Relaxed structures from a DFT study of these cases:
- a 2-atom Ir cluster on bare RuAl(110)
- a single Ir adatom on bare RuAl(110)
- a 3-atom Ir cluster on bare RuAl(110)
- a 4-atom Ir cluster on bare RuAl(110)
- a 5-atom Ir cluster on bare RuAl(110)
- a 6-atom Ir cluster on bare RuAl(110)

They can include metastable forms and reference structures, such as a clean host or a free molecule. Learned potentials proposed many of the starting structures, and made any amorphous part.

A slab (Al32IrRu32), relaxed in PBEsol with the first 32 atoms held:
65
Lattice="11.9071 0 0 -5.9535 8.4196 0 0 0 24.8" pbc="T T F"
Al 1.488 0 2
Al 4.465 0 2
Al 7.442 0 2
Al 10.419 0 2
Ru 0 2.105 2
Ru 2.977 2.105 2
Ru 5.954 2.105 2
Ru 8.93 2.105 2
Al -1.488 4.21 2
Al 1.488 4.21 2
Al 4.465 4.21 2
Al 7.442 4.21 2
Ru -2.977 6.315 2
Ru 0 6.315 2
Ru 2.977 6.315 2
Ru 5.954 6.315 2
Ru 0 0 4.105
Ru 2.977 0 4.105
Ru 5.954 0 4.105
Ru 8.93 0 4.105
Al -1.488 2.105 4.105
Al 1.488 2.105 4.105
Al 4.465 2.105 4.105
Al 7.442 2.105 4.105
Ru -2.977 4.21 4.105
Ru 0 4.21 4.105
Ru 2.977 4.21 4.105
Ru 5.954 4.21 4.105
Al -4.465 6.315 4.105
Al -1.488 6.315 4.105
Al 1.488 6.315 4.105
Al 4.465 6.315 4.105
Al -1.414 4.21 6.086
Al 4.39 4.21 6.086
Al 4.465 0 6.197
Al 7.442 0.027 6.157
Al 10.419 0 6.197
Ru 0.013 2.087 6.19
Ru 2.963 2.087 6.19
Al 1.488 4.21 6.202
Al 7.442 4.21 6.182
Ru 0.014 6.333 6.19
Ru 2.964 6.333 6.19
Al -4.465 8.393 6.156
Ru 5.943 2.149 6.252
Ru 8.941 2.15 6.254
Ru -2.967 6.27 6.252
Ru 5.944 6.27 6.254
Ru 6.032 0.003 8.266
Ru 8.852 0.004 8.266
Al 4.417 1.976 8.325
Al 10.467 1.976 8.326
Al 1.489 2.18 8.324
Ru -2.675 4.21 8.262
Ru -0.063 4.21 8.272
Ru 3.04 4.21 8.272
Ru 5.652 4.21 8.262
Al 1.488 6.24 8.324
Al -1.44 6.444 8.326
Al 4.417 6.444 8.326
Ru -5.874 8.416 8.266
Ru -3.055 8.416 8.266
Al 7.441 2.131 8.368
Al 7.443 6.288 8.368
Ir 7.442 4.21 9.82

A slab (Al32IrRu32), relaxed in PBEsol with the first 32 atoms held:
65
Lattice="11.9071 0 0 -5.9535 8.4196 0 0 0 24.8" pbc="T T F"
Al 1.488 0 2
Al 4.465 0 2
Al 7.442 0 2
Al 10.419 0 2
Ru 0 2.105 2
Ru 2.977 2.105 2
Ru 5.954 2.105 2
Ru 8.93 2.105 2
Al -1.488 4.21 2
Al 1.488 4.21 2
Al 4.465 4.21 2
Al 7.442 4.21 2
Ru -2.977 6.315 2
Ru 0 6.315 2
Ru 2.977 6.315 2
Ru 5.954 6.315 2
Ru 0 0 4.105
Ru 2.977 0 4.105
Ru 5.954 0 4.105
Ru 8.93 0 4.105
Al -1.488 2.105 4.105
Al 1.488 2.105 4.105
Al 4.465 2.105 4.105
Al 7.442 2.105 4.105
Ru -2.977 4.21 4.105
Ru 0 4.21 4.105
Ru 2.977 4.21 4.105
Ru 5.954 4.21 4.105
Al -4.465 6.315 4.105
Al -1.488 6.315 4.105
Al 1.488 6.315 4.105
Al 4.465 6.315 4.105
Al 4.538 0 6.084
Al 10.346 0 6.084
Al 1.488 0 6.195
Al 7.442 0 6.194
Ru 5.967 2.122 6.191
Ru 8.917 2.122 6.191
Al -1.488 4.21 6.196
Al 1.489 4.181 6.154
Al 4.465 4.21 6.196
Al 7.442 4.238 6.155
Ru 0.014 6.298 6.191
Ru 2.963 6.298 6.191
Ru -0.013 2.059 6.254
Ru 2.99 2.059 6.253
Ru -2.964 6.361 6.254
Ru 5.941 6.361 6.253
Ru 3.318 -0.001 8.273
Ru 5.905 0 8.268
Ru 8.979 0 8.268
Ru 11.565 0.001 8.274
Al 7.442 2.041 8.327
Al -1.546 2.243 8.331
Al 4.522 2.243 8.33
Ru 0.082 4.2 8.266
Ru 2.895 4.2 8.265
Ru 6.035 4.219 8.265
Ru 8.848 4.22 8.266
Al -1.431 6.177 8.331
Al 4.409 6.177 8.33
Al 1.488 6.378 8.328
Al 1.489 2.07 8.354
Al -4.466 6.351 8.354
Ir 1.488 0 9.784

A slab (Al32IrRu32, net moment 0.4 μB), relaxed in r2SCAN+rVV10 with the first 32 atoms held:
65
Lattice="11.9071 0 0 -5.9535 8.4196 0 0 0 24.8" pbc="T T F"
Al 1.488 0 2
Al 4.465 0 2
Al 7.442 0 2
Al 10.419 0 2
Ru 0 2.105 2
Ru 2.977 2.105 2
Ru 5.954 2.105 2
Ru 8.93 2.105 2
Al -1.488 4.21 2
Al 1.488 4.21 2
Al 4.465 4.21 2
Al 7.442 4.21 2
Ru -2.977 6.315 2
Ru 0 6.315 2
Ru 2.977 6.315 2
Ru 5.954 6.315 2
Ru 0 0 4.105
Ru 2.977 0 4.105
Ru 5.954 0 4.105
Ru 8.93 0 4.105
Al -1.488 2.105 4.105
Al 1.488 2.105 4.105
Al 4.465 2.105 4.105
Al 7.442 2.105 4.105
Ru -2.977 4.21 4.105
Ru 0 4.21 4.105
Ru 2.977 4.21 4.105
Ru 5.954 4.21 4.105
Al -4.465 6.315 4.105
Al -1.488 6.315 4.105
Al 1.488 6.315 4.105
Al 4.465 6.315 4.105
Al -1.41 4.21 6.088
Al 4.387 4.21 6.088
Al 4.465 0 6.201
Al 7.442 0.025 6.17
Al 10.419 0 6.201
Ru 0.011 2.086 6.192
Ru 2.966 2.086 6.192
Al 1.489 4.21 6.21
Al 7.442 4.21 6.168
Ru 0.011 6.334 6.192
Ru 2.966 6.334 6.192
Al -4.465 8.395 6.17
Ru 5.945 2.148 6.257
Ru 8.939 2.148 6.257
Ru -2.968 6.272 6.257
Ru 5.945 6.272 6.257
Ru 6.023 0.009 8.3
Ru 8.861 0.009 8.3
Al 4.411 1.979 8.307
Al 10.473 1.979 8.307
Al 1.488 2.168 8.296
Ru -2.683 4.21 8.275
Ru -0.061 4.21 8.304
Ru 3.038 4.21 8.304
Ru 5.66 4.21 8.275
Al 1.488 6.252 8.297
Al -1.434 6.441 8.307
Al 4.411 6.441 8.307
Ru -5.884 8.411 8.3
Ru -3.046 8.411 8.3
Al 7.442 2.134 8.364
Al 7.442 6.286 8.364
Ir 7.442 4.21 9.848

A slab (Al32IrRu32), relaxed in RPBE with the first 32 atoms held:
65
Lattice="11.9071 0 0 -5.9535 8.4196 0 0 0 24.8" pbc="T T F"
Al 1.488 0 2
Al 4.465 0 2
Al 7.442 0 2
Al 10.419 0 2
Ru 0 2.105 2
Ru 2.977 2.105 2
Ru 5.954 2.105 2
Ru 8.93 2.105 2
Al -1.488 4.21 2
Al 1.488 4.21 2
Al 4.465 4.21 2
Al 7.442 4.21 2
Ru -2.977 6.315 2
Ru 0 6.315 2
Ru 2.977 6.315 2
Ru 5.954 6.315 2
Ru 0 0 4.105
Ru 2.977 0 4.105
Ru 5.954 0 4.105
Ru 8.93 0 4.105
Al -1.488 2.105 4.105
Al 1.488 2.105 4.105
Al 4.465 2.105 4.105
Al 7.442 2.105 4.105
Ru -2.977 4.21 4.105
Ru 0 4.21 4.105
Ru 2.977 4.21 4.105
Ru 5.954 4.21 4.105
Al -4.465 6.315 4.105
Al -1.488 6.315 4.105
Al 1.488 6.315 4.105
Al 4.465 6.315 4.105
Al 4.466 0 6.239
Al 7.442 0.01 6.236
Al 10.419 0 6.239
Ru 0.008 2.093 6.234
Ru 2.969 2.093 6.234
Al -1.441 4.21 6.18
Al 4.418 4.21 6.18
Al 7.442 4.21 6.22
Ru 0.008 6.327 6.234
Ru 2.969 6.327 6.234
Al -4.465 8.41 6.237
Ru 5.963 2.127 6.287
Ru 8.921 2.127 6.287
Al 1.489 4.21 6.261
Ru -2.986 6.293 6.286
Ru 5.963 6.293 6.286
Ru 0.013 0.011 8.383
Ru 2.964 0.011 8.382
Al 1.488 2.141 8.411
Al 4.448 2.075 8.396
Al 10.435 2.075 8.396
Ru -2.889 4.21 8.39
Ru -0.036 4.21 8.38
Ru 3.013 4.21 8.38
Ru 5.866 4.21 8.39
Al -1.471 6.345 8.395
Al 1.488 6.279 8.411
Al 4.448 6.345 8.395
Ru 0.013 8.409 8.383
Ru 2.963 8.41 8.382
Al -4.465 6.344 8.548
Al 7.441 2.078 8.551
Ir 7.442 4.21 10.207

A slab (Al32Ir2Ru32), relaxed in PBEsol with the first 32 atoms held:
66
Lattice="11.9071 0 0 -5.9535 8.4196 0 0 0 24.8" pbc="T T F"
Al 1.488 0 2
Al 4.465 0 2
Al 7.442 0 2
Al 10.419 0 2
Ru 0 2.105 2
Ru 2.977 2.105 2
Ru 5.954 2.105 2
Ru 8.93 2.105 2
Al -1.488 4.21 2
Al 1.488 4.21 2
Al 4.465 4.21 2
Al 7.442 4.21 2
Ru -2.977 6.315 2
Ru 0 6.315 2
Ru 2.977 6.315 2
Ru 5.954 6.315 2
Ru 0 0 4.105
Ru 2.977 0 4.105
Ru 5.954 0 4.105
Ru 8.93 0 4.105
Al -1.488 2.105 4.105
Al 1.488 2.105 4.105
Al 4.465 2.105 4.105
Al 7.442 2.105 4.105
Ru -2.977 4.21 4.105
Ru 0 4.21 4.105
Ru 2.977 4.21 4.105
Ru 5.954 4.21 4.105
Al -4.465 6.315 4.105
Al -1.488 6.315 4.105
Al 1.488 6.315 4.105
Al 4.465 6.315 4.105
Al 4.458 0.016 6.173
Al 7.442 0.008 6.196
Al 10.426 0.016 6.174
Ru 0.017 2.107 6.213
Ru 2.961 2.107 6.212
Ru 5.97 2.103 6.212
Ru 8.913 2.103 6.213
Al -1.496 4.195 6.176
Al 1.489 4.202 6.196
Al 4.472 4.195 6.175
Al 7.442 4.221 6.197
Ru -2.977 6.315 6.181
Ru -0.03 6.315 6.167
Ru 3.007 6.315 6.167
Ru 5.954 6.315 6.181
Al -4.465 8.409 6.199
Al 1.488 6.315 8.036
Al -1.489 2.108 8.306
Al 4.466 2.108 8.305
Ru -2.955 4.23 8.265
Ru 5.93 4.232 8.265
Al -4.465 6.318 8.301
Al -1.464 6.31 8.293
Al 4.441 6.314 8.293
Ru -2.947 8.398 8.264
Ru 5.925 8.4 8.265
Ru 5.937 0.044 8.361
Ru 8.945 0.045 8.36
Al 1.49 2.044 8.367
Al 7.44 2.161 8.367
Ru -0.011 4.165 8.361
Ru 2.99 4.166 8.361
Ir 1.488 5.075 10.066
Ir 1.489 7.559 10.064

A slab (Al32Ir2Ru32, net moment 0.7 μB), relaxed in PBEsol with the first 32 atoms held:
66
Lattice="11.9071 0 0 -5.9535 8.4196 0 0 0 24.8" pbc="T T F"
Al 1.488 0 2
Al 4.465 0 2
Al 7.442 0 2
Al 10.419 0 2
Ru 0 2.105 2
Ru 2.977 2.105 2
Ru 5.954 2.105 2
Ru 8.93 2.105 2
Al -1.488 4.21 2
Al 1.488 4.21 2
Al 4.465 4.21 2
Al 7.442 4.21 2
Ru -2.977 6.315 2
Ru 0 6.315 2
Ru 2.977 6.315 2
Ru 5.954 6.315 2
Ru 0 0 4.105
Ru 2.977 0 4.105
Ru 5.954 0 4.105
Ru 8.93 0 4.105
Al -1.488 2.105 4.105
Al 1.488 2.105 4.105
Al 4.465 2.105 4.105
Al 7.442 2.105 4.105
Ru -2.977 4.21 4.105
Ru 0 4.21 4.105
Ru 2.977 4.21 4.105
Ru 5.954 4.21 4.105
Al -4.465 6.315 4.105
Al -1.488 6.315 4.105
Al 1.488 6.315 4.105
Al 4.465 6.315 4.105
Al 4.407 0 6.123
Al 10.477 0 6.123
Al 1.488 0 6.199
Al 7.442 0 6.166
Ru 0.009 2.117 6.183
Ru 2.968 2.117 6.183
Ru 5.956 2.082 6.237
Ru 8.928 2.082 6.237
Al -1.488 4.21 6.181
Al 1.488 4.221 6.176
Al 4.465 4.21 6.181
Al 7.442 4.199 6.177
Ru -2.985 6.303 6.183
Ru 0.002 6.337 6.237
Ru 2.975 6.337 6.237
Ru 5.962 6.302 6.183
Ru 5.861 0 8.233
Ru 9.023 0 8.232
Ru 2.996 0 8.264
Ru 11.887 0 8.264
Al -1.464 2.139 8.314
Al 1.489 2.08 8.311
Al 4.441 2.138 8.313
Ru 0.012 4.197 8.259
Ru 2.966 4.197 8.259
Ru 5.964 4.223 8.259
Ru 8.919 4.223 8.259
Al -4.465 6.339 8.31
Al -1.512 6.281 8.314
Al 4.489 6.282 8.313
Al 7.441 2.142 8.407
Al 1.489 6.28 8.406
Ir 7.443 0.004 10.021
Ir 7.447 0.019 12.236

A slab (Al32Ir2Ru32, net moment 2.9 μB), relaxed in r2SCAN+rVV10 with the first 32 atoms held:
66
Lattice="11.9071 0 0 -5.9535 8.4196 0 0 0 24.8" pbc="T T F"
Al 1.488 0 2
Al 4.465 0 2
Al 7.442 0 2
Al 10.419 0 2
Ru 0 2.105 2
Ru 2.977 2.105 2
Ru 5.954 2.105 2
Ru 8.93 2.105 2
Al -1.488 4.21 2
Al 1.488 4.21 2
Al 4.465 4.21 2
Al 7.442 4.21 2
Ru -2.977 6.315 2
Ru 0 6.315 2
Ru 2.977 6.315 2
Ru 5.954 6.315 2
Ru 0 0 4.105
Ru 2.977 0 4.105
Ru 5.954 0 4.105
Ru 8.93 0 4.105
Al -1.488 2.105 4.105
Al 1.488 2.105 4.105
Al 4.465 2.105 4.105
Al 7.442 2.105 4.105
Ru -2.977 4.21 4.105
Ru 0 4.21 4.105
Ru 2.977 4.21 4.105
Ru 5.954 4.21 4.105
Al -4.465 6.315 4.105
Al -1.488 6.315 4.105
Al 1.488 6.315 4.105
Al 4.465 6.315 4.105
Al 4.455 0.015 6.177
Al 7.442 0.007 6.199
Al 10.429 0.015 6.177
Ru 0.019 2.107 6.213
Ru 2.958 2.107 6.213
Ru 5.973 2.103 6.213
Ru 8.911 2.103 6.213
Al -1.499 4.195 6.178
Al 1.488 4.203 6.199
Al 4.476 4.195 6.178
Al 7.442 4.224 6.209
Ru -2.978 6.315 6.18
Ru -0.024 6.315 6.18
Ru 3.001 6.315 6.18
Ru 5.955 6.315 6.18
Al -4.465 8.406 6.21
Al 1.488 6.315 8.056
Al 1.489 2.043 8.347
Al -1.489 2.106 8.281
Al 4.466 2.106 8.28
Al 7.441 2.165 8.347
Ru -2.949 4.23 8.293
Ru 5.925 4.231 8.293
Al -4.465 6.317 8.279
Al -1.473 6.313 8.266
Al 4.45 6.314 8.266
Ru -2.946 8.399 8.293
Ru 5.923 8.4 8.293
Ru 5.939 0.041 8.38
Ru 8.944 0.041 8.38
Ru -0.013 4.168 8.379
Ru 2.991 4.169 8.38
Ir 1.489 5.066 10.086
Ir 1.488 7.564 10.087

A slab (Al32Ir2Ru32), relaxed in RPBE with the first 32 atoms held:
66
Lattice="11.9071 0 0 -5.9535 8.4196 0 0 0 24.8" pbc="T T F"
Al 1.488 0 2
Al 4.465 0 2
Al 7.442 0 2
Al 10.419 0 2
Ru 0 2.105 2
Ru 2.977 2.105 2
Ru 5.954 2.105 2
Ru 8.93 2.105 2
Al -1.488 4.21 2
Al 1.488 4.21 2
Al 4.465 4.21 2
Al 7.442 4.21 2
Ru -2.977 6.315 2
Ru 0 6.315 2
Ru 2.977 6.315 2
Ru 5.954 6.315 2
Ru 0 0 4.105
Ru 2.977 0 4.105
Ru 5.954 0 4.105
Ru 8.93 0 4.105
Al -1.488 2.105 4.105
Al 1.488 2.105 4.105
Al 4.465 2.105 4.105
Al 7.442 2.105 4.105
Ru -2.977 4.21 4.105
Ru 0 4.21 4.105
Ru 2.977 4.21 4.105
Ru 5.954 4.21 4.105
Al -4.465 6.315 4.105
Al -1.488 6.315 4.105
Al 1.488 6.315 4.105
Al 4.465 6.315 4.105
Al 4.459 0.014 6.231
Al 10.425 0.014 6.231
Al -1.495 4.196 6.232
Al 4.472 4.196 6.232
Ru -2.978 6.315 6.23
Ru -0.022 6.315 6.23
Ru 2.999 6.315 6.23
Ru 5.955 6.315 6.23
Al 7.442 0.004 6.258
Ru 0.017 2.108 6.262
Ru 2.96 2.108 6.262
Ru 5.97 2.101 6.262
Ru 8.913 2.101 6.262
Al 1.489 4.206 6.258
Al 7.442 4.221 6.256
Al -4.465 8.409 6.256
Al 1.488 6.315 8.175
Al -1.489 2.107 8.395
Al 4.466 2.107 8.394
Ru -2.954 4.229 8.383
Ru 5.93 4.229 8.383
Al -4.465 6.317 8.396
Al -1.471 6.313 8.383
Al 4.447 6.314 8.383
Ru -2.95 8.401 8.383
Ru 5.928 8.401 8.383
Ru 5.937 0.041 8.488
Ru 8.946 0.041 8.488
Al 1.489 2.05 8.464
Al 7.441 2.157 8.464
Ru -0.014 4.169 8.488
Ru 2.992 4.169 8.488
Ir 1.489 5.056 10.253
Ir 1.488 7.575 10.253

A slab (Al32Ir2Ru32, net moment 2.8 μB), relaxed in r2SCAN+rVV10 with the first 32 atoms held:
66
Lattice="11.9071 0 0 -5.9535 8.4196 0 0 0 24.8" pbc="T T F"
Al 1.488 0 2
Al 4.465 0 2
Al 7.442 0 2
Al 10.419 0 2
Ru 0 2.105 2
Ru 2.977 2.105 2
Ru 5.954 2.105 2
Ru 8.93 2.105 2
Al -1.488 4.21 2
Al 1.488 4.21 2
Al 4.465 4.21 2
Al 7.442 4.21 2
Ru -2.977 6.315 2
Ru 0 6.315 2
Ru 2.977 6.315 2
Ru 5.954 6.315 2
Ru 0 0 4.105
Ru 2.977 0 4.105
Ru 5.954 0 4.105
Ru 8.93 0 4.105
Al -1.488 2.105 4.105
Al 1.488 2.105 4.105
Al 4.465 2.105 4.105
Al 7.442 2.105 4.105
Ru -2.977 4.21 4.105
Ru 0 4.21 4.105
Ru 2.977 4.21 4.105
Ru 5.954 4.21 4.105
Al -4.465 6.315 4.105
Al -1.488 6.315 4.105
Al 1.488 6.315 4.105
Al 4.465 6.315 4.105
Al 4.399 0 6.121
Al 10.485 0 6.122
Al 1.489 0 6.211
Al 7.442 0 6.162
Ru 0.008 2.119 6.188
Ru 2.969 2.119 6.188
Ru 5.957 2.081 6.241
Ru 8.927 2.081 6.241
Al -1.488 4.21 6.189
Al 1.488 4.221 6.185
Al 4.465 4.21 6.189
Al 7.442 4.199 6.185
Ru -2.985 6.301 6.188
Ru 0.004 6.339 6.241
Ru 2.973 6.339 6.241
Ru 5.962 6.301 6.188
Ru 5.852 0 8.245
Ru 9.032 0 8.246
Ru 3 0 8.293
Ru 11.885 0 8.293
Al -1.465 2.141 8.294
Al 1.489 2.072 8.295
Al 4.442 2.141 8.294
Ru 0.013 4.194 8.289
Ru 2.964 4.194 8.289
Ru 5.966 4.226 8.289
Ru 8.918 4.225 8.289
Al -4.465 6.347 8.295
Al -1.511 6.279 8.294
Al 4.488 6.279 8.294
Al 7.442 2.138 8.4
Al 1.488 6.282 8.4
Ir 7.441 0.001 10.014
Ir 7.438 0.005 12.294

A slab (Al32Ir2Ru32, net moment 1.2 μB), relaxed in RPBE with the first 32 atoms held:
66
Lattice="11.9071 0 0 -5.9535 8.4196 0 0 0 24.8" pbc="T T F"
Al 1.488 0 2
Al 4.465 0 2
Al 7.442 0 2
Al 10.419 0 2
Ru 0 2.105 2
Ru 2.977 2.105 2
Ru 5.954 2.105 2
Ru 8.93 2.105 2
Al -1.488 4.21 2
Al 1.488 4.21 2
Al 4.465 4.21 2
Al 7.442 4.21 2
Ru -2.977 6.315 2
Ru 0 6.315 2
Ru 2.977 6.315 2
Ru 5.954 6.315 2
Ru 0 0 4.105
Ru 2.977 0 4.105
Ru 5.954 0 4.105
Ru 8.93 0 4.105
Al -1.488 2.105 4.105
Al 1.488 2.105 4.105
Al 4.465 2.105 4.105
Al 7.442 2.105 4.105
Ru -2.977 4.21 4.105
Ru 0 4.21 4.105
Ru 2.977 4.21 4.105
Ru 5.954 4.21 4.105
Al -4.465 6.315 4.105
Al -1.488 6.315 4.105
Al 1.488 6.315 4.105
Al 4.465 6.315 4.105
Al 4.422 0 6.19
Al 7.442 0 6.234
Al 10.462 0 6.19
Ru 0.006 2.115 6.234
Ru 2.97 2.115 6.234
Al -1.488 4.21 6.238
Al 1.488 4.217 6.238
Al 4.465 4.21 6.238
Al 7.442 4.202 6.238
Ru -2.983 6.305 6.234
Ru 5.96 6.305 6.234
Al 1.488 0 6.255
Ru 5.959 2.089 6.281
Ru 8.925 2.089 6.281
Ru 0.006 6.331 6.281
Ru 2.971 6.331 6.281
Ru 2.987 0 8.382
Ru 5.883 0 8.374
Ru 9.001 0 8.374
Ru 11.897 0.001 8.382
Al -1.472 2.126 8.405
Al 1.488 2.087 8.407
Al 4.449 2.125 8.405
Ru -2.983 4.221 8.379
Ru 0.006 4.199 8.379
Ru 2.971 4.199 8.379
Ru 5.959 4.221 8.379
Al -4.465 6.333 8.406
Al -1.505 6.295 8.405
Al 4.482 6.295 8.405
Al 7.442 2.128 8.512
Al 1.488 6.292 8.511
Ir 7.442 0.003 10.237
Ir 7.441 0.008 12.502

A slab (Al32Ir3Ru32), relaxed in PBEsol with the first 32 atoms held:
67
Lattice="11.9071 0 0 -5.9535 8.4196 0 0 0 24.8" pbc="T T F"
Al 1.488 0 2
Al 4.465 0 2
Al 7.442 0 2
Al 10.419 0 2
Ru 0 2.105 2
Ru 2.977 2.105 2
Ru 5.954 2.105 2
Ru 8.93 2.105 2
Al -1.488 4.21 2
Al 1.488 4.21 2
Al 4.465 4.21 2
Al 7.442 4.21 2
Ru -2.977 6.315 2
Ru 0 6.315 2
Ru 2.977 6.315 2
Ru 5.954 6.315 2
Ru 0 0 4.105
Ru 2.977 0 4.105
Ru 5.954 0 4.105
Ru 8.93 0 4.105
Al -1.488 2.105 4.105
Al 1.488 2.105 4.105
Al 4.465 2.105 4.105
Al 7.442 2.105 4.105
Ru -2.977 4.21 4.105
Ru 0 4.21 4.105
Ru 2.977 4.21 4.105
Ru 5.954 4.21 4.105
Al -4.465 6.315 4.105
Al -1.488 6.315 4.105
Al 1.488 6.315 4.105
Al 4.465 6.315 4.105
Al 7.387 0.015 6.076
Al -1.433 4.195 6.076
Al 4.423 4.213 6.124
Al -4.423 8.416 6.124
Al 4.471 0.008 6.193
Al 10.432 0.002 6.208
Ru -0.005 2.072 6.233
Ru 2.977 2.105 6.181
Ru 5.959 2.137 6.233
Al 1.483 4.202 6.193
Al 7.429 4.208 6.208
Ru -2.942 6.27 6.203
Ru 0 6.315 6.181
Ru 2.942 6.36 6.203
Ru 5.954 6.315 6.278
Ru 8.93 2.105 6.376
Ru 6.067 0.026 8.265
Ru 2.956 0.055 8.26
Ru 8.602 0.065 8.297
Al 4.481 2.035 8.32
Al 1.473 2.175 8.32
Ru -2.648 4.145 8.297
Ru -0.113 4.184 8.264
Ru 2.998 4.155 8.26
Ru 5.683 4.308 8.337
Al 1.432 6.162 8.306
Al -4.224 6.252 8.289
Al 4.224 6.378 8.288
Al -1.432 6.468 8.306
Ru -5.683 8.322 8.337
Al 10.553 1.898 8.459
Al 7.307 2.312 8.459
Ir 7.587 4.369 10.002
Ir 5.953 6.315 9.989
Ir 4.32 8.261 10.002

A slab (Al32Ir3Ru32), relaxed in PBEsol with the first 32 atoms held:
67
Lattice="11.9071 0 0 -5.9535 8.4196 0 0 0 24.8" pbc="T T F"
Al 1.488 0 2
Al 4.465 0 2
Al 7.442 0 2
Al 10.419 0 2
Ru 0 2.105 2
Ru 2.977 2.105 2
Ru 5.954 2.105 2
Ru 8.93 2.105 2
Al -1.488 4.21 2
Al 1.488 4.21 2
Al 4.465 4.21 2
Al 7.442 4.21 2
Ru -2.977 6.315 2
Ru 0 6.315 2
Ru 2.977 6.315 2
Ru 5.954 6.315 2
Ru 0 0 4.105
Ru 2.977 0 4.105
Ru 5.954 0 4.105
Ru 8.93 0 4.105
Al -1.488 2.105 4.105
Al 1.488 2.105 4.105
Al 4.465 2.105 4.105
Al 7.442 2.105 4.105
Ru -2.977 4.21 4.105
Ru 0 4.21 4.105
Ru 2.977 4.21 4.105
Ru 5.954 4.21 4.105
Al -4.465 6.315 4.105
Al -1.488 6.315 4.105
Al 1.488 6.315 4.105
Al 4.465 6.315 4.105
Al 7.497 0.016 6.077
Al -1.447 4.214 6.123
Al 4.41 4.194 6.077
Al -4.507 8.416 6.123
Al 4.452 0.002 6.208
Al 10.413 0.008 6.193
Ru 0 2.105 6.181
Ru 2.982 2.073 6.233
Ru 8.926 2.137 6.233
Al 1.494 4.202 6.193
Al 7.455 4.208 6.208
Ru 2.977 6.315 6.18
Ru 5.919 6.269 6.203
Ru 0.035 6.361 6.203
Ru -2.977 6.315 6.278
Ru 5.954 2.105 6.376
Ru 8.818 0.025 8.265
Ru 0.024 0.054 8.26
Ru 6.282 0.065 8.298
Al 10.404 2.032 8.32
Al 1.503 2.178 8.32
Ru 5.625 4.146 8.298
Ru -0.024 4.156 8.26
Ru 3.089 4.185 8.265
Ru -2.702 4.308 8.338
Al 1.544 6.163 8.306
Al 7.203 6.248 8.286
Al -1.25 6.382 8.286
Al 4.41 6.467 8.306
Ru -3.251 8.322 8.338
Al 4.331 1.899 8.459
Al 7.577 2.312 8.458
Ir 7.299 4.367 10.002
Ir -2.977 6.315 9.989
Ir -1.345 8.263 10.002

A slab (Al32Ir3Ru32), relaxed in PBEsol with the first 32 atoms held:
67
Lattice="11.9071 0 0 -5.9535 8.4196 0 0 0 24.8" pbc="T T F"
Al 1.488 0 2
Al 4.465 0 2
Al 7.442 0 2
Al 10.419 0 2
Ru 0 2.105 2
Ru 2.977 2.105 2
Ru 5.954 2.105 2
Ru 8.93 2.105 2
Al -1.488 4.21 2
Al 1.488 4.21 2
Al 4.465 4.21 2
Al 7.442 4.21 2
Ru -2.977 6.315 2
Ru 0 6.315 2
Ru 2.977 6.315 2
Ru 5.954 6.315 2
Ru 0 0 4.105
Ru 2.977 0 4.105
Ru 5.954 0 4.105
Ru 8.93 0 4.105
Al -1.488 2.105 4.105
Al 1.488 2.105 4.105
Al 4.465 2.105 4.105
Al 7.442 2.105 4.105
Ru -2.977 4.21 4.105
Ru 0 4.21 4.105
Ru 2.977 4.21 4.105
Ru 5.954 4.21 4.105
Al -4.465 6.315 4.105
Al -1.488 6.315 4.105
Al 1.488 6.315 4.105
Al 4.465 6.315 4.105
Al 4.444 0.017 6.169
Al 7.441 0.002 6.198
Al 10.439 0.018 6.169
Ru 0.016 2.115 6.214
Ru 2.961 2.115 6.213
Ru 5.969 2.095 6.213
Ru 8.914 2.095 6.214
Al -1.509 4.193 6.168
Al 1.489 4.208 6.198
Al 4.487 4.193 6.168
Al 7.442 4.214 6.195
Ru -2.983 6.315 6.185
Ru -0.038 6.315 6.181
Ru 3.015 6.315 6.181
Ru 5.96 6.315 6.185
Al -4.465 8.416 6.193
Al 1.488 6.315 8.055
Ru 5.928 0.039 8.349
Ru 8.952 0.038 8.347
Al -1.487 2.103 8.313
Al 4.464 2.104 8.31
Ru -2.964 4.227 8.267
Ru -0.023 4.172 8.346
Ru 3.003 4.171 8.348
Ru 5.94 4.229 8.267
Al -1.489 6.315 8.301
Al 4.466 6.317 8.301
Al 7.442 6.312 8.315
Ru -2.966 8.4 8.267
Ru 5.945 8.401 8.266
Al 1.49 2.066 8.363
Al 7.441 2.146 8.363
Ir 1.49 4.989 10.073
Ir 1.487 7.639 10.074
Ir 1.488 6.313 12.022
